Relaxed crystal structures

TiSb (P63/mmc), relaxed in r2SCAN:
{"group": "P6_3/mmc", "cell": {"a": 3.939, "c": 12.999}, "sites": [["Ti", "4f", "1/3", "2/3", 0.1201], ["Sb", "2a", 0, 0, 0], ["Sb", "2d", "1/3", "2/3", 0.75]]}

TiSn (P63/mmc), relaxed in r2SCAN:
{"group": "P6_3/mmc", "cell": {"a": 3.919, "c": 6.689}, "sites": [["Ti", "2a", 0, 0, 0], ["Sn", "2c", "1/3", "2/3", 0.25]]}
